Relaxed structures from a DFT study of one H2 molecule on free-standing monolayer 1H-WS2 with two S vacancies, one in each face and as close as they can be

They can include metastable forms, forms that only their symmetry keeps from distorting, and reference structures, such as a clean host or a free molecule. Many lattices were held, and may come from another functional. Learned potentials proposed many of the starting structures, and made any amorphous part.

A sheet (2 H, 52 S and 27 W atoms), relaxed in r2SCAN+rVV10:
81
Lattice="14.2861 8.2481 0 -14.2861 8.2481 0 0 0 17" pbc="T T F"
S -1.545 2.636 5.656
S 1.541 2.636 5.656
S -6.357 5.497 5.654
S -3.166 5.466 5.652
S -0.002 5.46 5.655
S 3.162 5.466 5.652
S 6.353 5.498 5.654
S -4.764 8.244 5.655
S -1.588 8.239 5.653
S 1.584 8.239 5.654
S 4.76 8.245 5.655
S -11.231 8.261 5.656
S -7.97 8.25 5.652
S 7.966 8.25 5.653
S 11.227 8.262 5.656
S -9.539 10.987 5.653
S -6.347 10.998 5.654
S -3.156 11.018 5.652
S -0.002 11.008 5.653
S 3.153 11.018 5.652
S 6.343 10.998 5.654
S 9.534 10.987 5.653
S -4.734 13.761 5.655
S -1.516 13.837 5.656
S 1.512 13.837 5.656
S 4.73 13.761 5.656
W -3.155 3.622 7.21
W -0.002 3.603 7.21
W 3.151 3.622 7.21
W -7.957 6.418 7.21
W -4.758 6.402 7.209
W -1.586 6.393 7.209
W 1.582 6.393 7.21
W 4.754 6.402 7.209
W 7.953 6.418 7.21
W -12.872 9.063 7.209
W 12.868 9.063 7.209
W -9.572 9.163 7.21
W -6.363 9.161 7.209
W -3.171 9.171 7.209
W -0.002 9.164 7.21
W 3.167 9.171 7.209
W 6.359 9.161 7.209
W 9.568 9.163 7.21
W -7.941 11.909 7.21
W -4.749 11.923 7.21
W -1.565 11.95 7.21
W 1.561 11.949 7.21
W 4.745 11.923 7.21
W 7.937 11.909 7.21
W -3.124 14.69 7.21
W 3.12 14.69 7.21
W -0.002 14.858 7.209
S -1.544 2.635 8.764
S 1.54 2.635 8.764
S -6.357 5.498 8.766
S -3.167 5.467 8.767
S -0.002 5.461 8.764
S 3.163 5.466 8.767
S 6.353 5.498 8.765
S -4.764 8.245 8.763
S -1.589 8.238 8.765
S 1.585 8.239 8.765
S 4.76 8.245 8.763
S -11.232 8.262 8.764
S -7.969 8.25 8.767
S 7.965 8.251 8.767
S 11.228 8.262 8.764
S -9.538 10.987 8.767
S -6.346 10.998 8.766
S -3.157 11.017 8.766
S -0.002 11.008 8.767
S 3.153 11.017 8.766
S 6.342 10.998 8.765
S 9.534 10.987 8.767
S -4.733 13.761 8.764
S -1.515 13.838 8.764
S 1.512 13.838 8.764
S 4.729 13.761 8.764
H -0.032 0.077 10.703
H 0.053 16.21 11.348

A sheet (2 H, 52 S and 27 W atoms), relaxed in r2SCAN+rVV10:
81
Lattice="14.2861 8.2481 0 -14.2861 8.2481 0 0 0 17" pbc="T T F"
S -4.738 2.738 6.945
S 1.593 2.692 6.938
S 4.769 2.753 6.941
S -9.544 5.523 6.943
S -6.344 5.495 6.943
S -3.15 5.46 6.942
S 0.01 5.467 6.944
S 3.174 5.49 6.942
S 6.347 5.505 6.941
S 9.515 5.494 6.937
S -4.752 8.236 6.945
S -1.579 8.241 6.944
S 11.15 8.227 6.912
S -11.153 8.28 6.935
S -7.943 8.252 6.942
S 1.586 8.254 6.943
S 4.755 8.262 6.944
S 7.946 8.255 6.944
S -6.345 10.992 6.941
S -3.163 11.003 6.944
S 0.002 11.026 6.946
S 3.153 11.038 6.942
S 6.347 11.008 6.943
S -1.586 13.794 6.913
S -1.533 2.62 6.973
S 1.504 13.862 6.973
H -14.268 8.257 7.494
W -3.138 3.621 8.5
W 0.048 3.617 8.5
W -6.34 3.661 8.5
W 3.176 3.65 8.5
W 6.355 3.669 8.5
W -7.94 6.419 8.5
W -4.744 6.395 8.5
W -1.574 6.394 8.5
W 1.588 6.409 8.5
W 4.757 6.42 8.5
W 7.935 6.419 8.5
W 11.107 6.414 8.5
W -11.125 6.481 8.5
W 12.737 8.949 8.5
W -12.743 9.132 8.5
W 9.555 9.149 8.5
W -9.535 9.173 8.5
W -6.347 9.158 8.5
W -3.165 9.163 8.5
W 0.001 9.177 8.5
W 3.165 9.19 8.5
W 6.351 9.174 8.5
W -4.76 11.912 8.5
W 4.751 11.936 8.5
W -1.585 11.951 8.5
W 1.567 11.97 8.5
W -0.166 14.81 8.5
H -14.268 8.257 9.506
S -1.533 2.62 10.027
S 1.504 13.862 10.026
S -4.739 2.738 10.054
S 1.593 2.692 10.063
S 4.769 2.753 10.06
S -9.544 5.523 10.057
S -6.344 5.495 10.057
S -3.151 5.46 10.058
S 0.011 5.467 10.056
S 3.174 5.49 10.058
S 6.346 5.505 10.059
S 9.515 5.494 10.063
S -4.752 8.235 10.056
S -1.579 8.241 10.056
S 11.15 8.227 10.088
S -11.153 8.28 10.065
S -7.943 8.252 10.059
S 1.586 8.254 10.057
S 4.755 8.263 10.055
S 7.946 8.256 10.056
S -6.345 10.992 10.059
S -3.163 11.003 10.056
S 0.002 11.026 10.054
S 3.153 11.038 10.057
S 6.347 11.008 10.056
S -1.586 13.794 10.087

A sheet (2 H, 52 S and 27 W atoms), relaxed in r2SCAN+rVV10:
81
Lattice="14.2861 8.2481 0 -14.2861 8.2481 0 0 0 17" pbc="T T F"
S -1.54 2.641 5.648
S 1.546 2.641 5.649
S -4.747 2.743 5.646
S 4.753 2.744 5.647
S -9.551 5.517 5.648
S -6.353 5.502 5.647
S -3.162 5.471 5.646
S 0.002 5.466 5.648
S 3.167 5.471 5.646
S 6.358 5.502 5.648
S 9.557 5.517 5.65
S -4.76 8.25 5.649
S -1.584 8.244 5.647
S 1.588 8.243 5.647
S 4.765 8.249 5.649
S -11.226 8.266 5.649
S -7.965 8.256 5.646
S 7.97 8.255 5.647
S 11.232 8.266 5.649
S -6.342 11.003 5.648
S -3.152 11.023 5.647
S 0.002 11.014 5.646
S 3.157 11.022 5.646
S 6.348 11.002 5.647
S -1.512 13.842 5.649
S 1.517 13.842 5.648
W -1.413 0.819 7.202
W 1.419 0.819 7.202
W -3.151 3.627 7.203
W 0.003 3.607 7.203
W 3.156 3.627 7.204
W -6.344 3.666 7.203
W 6.349 3.666 7.204
W -11.161 6.447 7.203
W -7.952 6.423 7.203
W -4.754 6.407 7.203
W -1.582 6.398 7.202
W 1.587 6.398 7.203
W 4.759 6.407 7.203
W 7.957 6.423 7.204
W 11.166 6.447 7.203
W -9.567 9.168 7.204
W -6.359 9.166 7.203
W -3.167 9.176 7.203
W 0.002 9.169 7.203
W 3.171 9.176 7.203
W 6.364 9.166 7.203
W 9.573 9.167 7.203
W -4.745 11.928 7.204
W 4.75 11.927 7.202
W -1.561 11.954 7.203
W 1.566 11.954 7.203
W 0.003 14.862 7.202
S -1.54 2.64 8.757
S 1.544 2.64 8.757
S -4.747 2.744 8.76
S 4.752 2.744 8.761
S -9.552 5.517 8.756
S -6.353 5.503 8.758
S -3.162 5.471 8.76
S 0.002 5.466 8.757
S 3.167 5.471 8.76
S 6.357 5.503 8.76
S 9.557 5.518 8.758
S -4.76 8.249 8.757
S -1.584 8.243 8.758
S 1.589 8.243 8.758
S 4.764 8.25 8.757
S -11.228 8.266 8.757
S -7.964 8.255 8.76
S 7.97 8.255 8.76
S 11.233 8.266 8.757
S -6.342 11.002 8.76
S -3.152 11.022 8.76
S 0.003 11.013 8.76
S 3.157 11.022 8.759
S 6.347 11.002 8.759
S -1.511 13.843 8.757
S 1.516 13.843 8.757
H 0.128 0.089 10.68
H -0.127 16.398 11.354

A sheet (2 H, 52 S and 27 W atoms), relaxed in r2SCAN+rVV10:
81
Lattice="14.2861 8.2481 0 -14.2861 8.2481 0 0 0 17" pbc="T T F"
S -1.541 2.64 5.716
S 1.545 2.641 5.717
S -4.749 2.743 5.715
S 4.752 2.743 5.716
S -9.552 5.517 5.719
S -6.353 5.501 5.717
S -3.163 5.471 5.716
S 0.002 5.465 5.718
S 3.166 5.471 5.716
S 6.357 5.501 5.717
S 9.555 5.516 5.718
S -4.76 8.249 5.719
S -1.585 8.243 5.717
S 1.588 8.243 5.717
S 4.764 8.249 5.719
S -11.227 8.265 5.717
S -7.965 8.254 5.716
S 7.968 8.254 5.716
S 11.23 8.265 5.717
S -6.343 11.002 5.717
S -3.153 11.022 5.716
S 0.002 11.012 5.716
S 3.157 11.022 5.716
S 6.346 11.002 5.717
S -1.513 13.841 5.717
S 1.516 13.841 5.717
W -1.415 0.818 7.269
W 1.418 0.818 7.269
W -3.152 3.626 7.272
W 0.002 3.606 7.271
W 3.155 3.626 7.273
W -6.345 3.665 7.273
W 6.348 3.665 7.274
W -11.162 6.446 7.272
W -7.953 6.422 7.273
W -4.754 6.406 7.273
W -1.582 6.397 7.273
W 1.586 6.397 7.273
W 4.758 6.406 7.273
W 7.956 6.422 7.273
W 11.165 6.446 7.271
W -9.568 9.167 7.272
W -6.359 9.165 7.273
W -3.167 9.176 7.273
W 0.002 9.169 7.273
W 3.171 9.176 7.273
W 6.363 9.165 7.273
W 9.572 9.167 7.272
W -4.746 11.927 7.273
W 4.749 11.927 7.273
W -1.561 11.954 7.273
W 1.565 11.954 7.273
W 0.002 14.862 7.27
S -1.541 2.638 8.825
S 1.544 2.638 8.825
S -4.747 2.743 8.83
S 4.751 2.743 8.83
S -9.553 5.517 8.827
S -6.353 5.502 8.829
S -3.163 5.47 8.829
S 0.002 5.464 8.826
S 3.166 5.47 8.83
S 6.357 5.502 8.829
S 9.556 5.517 8.826
S -4.76 8.249 8.827
S -1.585 8.243 8.829
S 1.588 8.243 8.829
S 4.764 8.249 8.828
S -11.229 8.266 8.825
S -7.965 8.255 8.83
S 7.969 8.254 8.829
S 11.232 8.265 8.825
S -6.343 11.002 8.829
S -3.153 11.022 8.83
S 0.002 11.013 8.83
S 3.156 11.022 8.83
S 6.346 11.002 8.829
S -1.512 13.843 8.825
S 1.514 13.843 8.825
H 14.022 8.105 10.98
H 0.329 0.189 11.285
